Relaxed crystal structures

SrSn2 (R-3m), relaxed in r2SCAN+rVV10:
{"group": "R-3m", "cell": {"a": 4.545, "c": 33.454}, "sites": [["Sr", "6c", 0, 0, 0.0803], ["Sn", "6c", 0, 0, 0.1862], ["Sn", "6c", 0, 0, 0.3515]]}

SrSn4 (R-3m), relaxed in r2SCAN+rVV10:
{"group": "R-3m", "cell": {"a": 4.56, "c": 28.062}, "sites": [["Sr", "3a", 0, 0, 0], ["Sn", "6c", 0, 0, 0.2569], ["Sn", "6c", 0, 0, 0.4495]]}

SrSn2 (R-3m), relaxed in r2SCAN+rVV10:
{"group": "R-3m", "cell": {"a": 4.502, "c": 17.451}, "sites": [["Sr", "3a", 0, 0, 0], ["Sn", "6c", 0, 0, 0.2043]]}

SrSn2 (P63/mmc), relaxed in r2SCAN+rVV10:
{"group": "P6_3/mmc", "cell": {"a": 4.565, "c": 11.035}, "sites": [["Sr", "2b", 0, 0, 0.25], ["Sn", "4f", "1/3", "2/3", 0.0545]]}

SrSn2 (R-3m), relaxed in r2SCAN+rVV10:
{"group": "R-3m", "cell": {"a": 4.547, "c": 49.907}, "sites": [["Sr", "3a", 0, 0, 0], ["Sr", "6c", 0, 0, 0.4464], ["Sn", "6c", 0, 0, 0.3758], ["Sn", "6c", 0, 0, 0.2653], ["Sn", "6c", 0, 0, 0.1545]]}

SrSn8 (P-3m1), no spin, relaxed in r2SCAN+rVV10:
{"group": "P-3m1", "cell": {"a": 4.59, "c": 16.876}, "sites": [["Sr", "1a", 0, 0, 0], ["Sn", "2d", "1/3", "2/3", 0.1261], ["Sn", "2d", "2/3", "1/3", 0.1919], ["Sn", "2d", "2/3", "1/3", 0.3599], ["Sn", "2c", 0, 0, 0.416]]}

SrSn8 (P-3m1), relaxed in r2SCAN+rVV10:
{"group": "P-3m1", "cell": {"a": 4.591, "c": 16.881}, "sites": [["Sr", "1a", 0, 0, 0], ["Sn", "2d", "1/3", "2/3", 0.1263], ["Sn", "2d", "2/3", "1/3", 0.192], ["Sn", "2d", "2/3", "1/3", 0.36], ["Sn", "2c", 0, 0, 0.4161]]}

SrSn6 (R-3m), no spin, relaxed in r2SCAN+rVV10:
{"group": "R-3m", "cell": {"a": 4.551, "c": 40.486}, "sites": [["Sr", "3a", 0, 0, 0], ["Sn", "6c", 0, 0, 0.3896], ["Sn", "6c", 0, 0, 0.0854], ["Sn", "6c", 0, 0, 0.1548]]}

SrSn6 (R-3m), relaxed in r2SCAN+rVV10:
{"group": "R-3m", "cell": {"a": 4.551, "c": 40.493}, "sites": [["Sr", "3a", 0, 0, 0], ["Sn", "6c", 0, 0, 0.3896], ["Sn", "6c", 0, 0, 0.0854], ["Sn", "6c", 0, 0, 0.1548]]}

SrSn3 (P-3m1), no spin, relaxed in r2SCAN+rVV10:
{"group": "P-3m1", "cell": {"a": 4.536, "c": 15.112}, "sites": [["Sr", "2c", 0, 0, 0.1788], ["Sn", "2d", "1/3", "2/3", 0.0405], ["Sn", "2d", "2/3", "1/3", 0.3292], ["Sn", "2c", 0, 0, 0.4074]]}

SrSn4 (R-3m), no spin, relaxed in r2SCAN+rVV10:
{"group": "R-3m", "cell": {"a": 4.559, "c": 56.515}, "sites": [["Sr", "6c", 0, 0, 0.0474], ["Sn", "6c", 0, 0, 0.3226], ["Sn", "6c", 0, 0, 0.421], ["Sn", "6c", 0, 0, 0.1085], ["Sn", "6c", 0, 0, 0.1582]]}

SrSn4 (R-3m), relaxed in r2SCAN:
{"group": "R-3m", "cell": {"a": 4.572, "c": 57.048}, "sites": [["Sr", "6c", 0, 0, 0.0477], ["Sn", "6c", 0, 0, 0.3441], ["Sn", "6c", 0, 0, 0.2457], ["Sn", "6c", 0, 0, 0.1084], ["Sn", "6c", 0, 0, 0.1582]]}

SrSn2 (R-3m), relaxed in PBEsol:
{"group": "R-3m", "cell": {"a": 4.535, "c": 33.063}, "sites": [["Sr", "6c", 0, 0, 0.08], ["Sn", "6c", 0, 0, 0.1866], ["Sn", "6c", 0, 0, 0.3517]]}

SrSn2 (R-3m), relaxed in r2SCAN:
{"group": "R-3m", "cell": {"a": 4.549, "c": 34.177}, "sites": [["Sr", "3a", 0, 0, 0], ["Sr", "3b", 0, 0, 0.5], ["Sn", "6c", 0, 0, 0.3963], ["Sn", "6c", 0, 0, 0.2331]]}

SrSn6 (R-3m), relaxed in r2SCAN+rVV10:
{"group": "R-3m", "cell": {"a": 4.58, "c": 39.324}, "sites": [["Sr", "3a", 0, 0, 0], ["Sn", "6c", 0, 0, 0.3877], ["Sn", "6c", 0, 0, 0.2507], ["Sn", "6c", 0, 0, 0.1787]]}
